Relaxed crystal structures

Mn12Fe17 (Fmm2), relaxed in r2SCAN:
{"group": "Fmm2", "cell": {"a": 12.653, "b": 12.794, "c": 9.128}, "sites": [["Mn", "8c", 0, 0.142, 0], ["Mn", "8d", 0.1385, 0, 0.0897], ["Mn", "16e", 0.1591, 0.1989, 0.1829], ["Mn", "16e", 0.1968, 0.1632, 0.9058], ["Fe", "4a", 0, 0, 0.5391], ["Fe", "8c", 0, 0.091, 0.2655], ["Fe", "8c", 0, 0.1727, 0.7123], ["Fe", "8d", 0.0938, 0, 0.82], ["Fe", "8d", 0.1881, 0, 0.3729], ["Fe", "16e", 0.0946, 0.178, 0.4489], ["Fe", "16e", 0.1805, 0.0945, 0.6362]]}
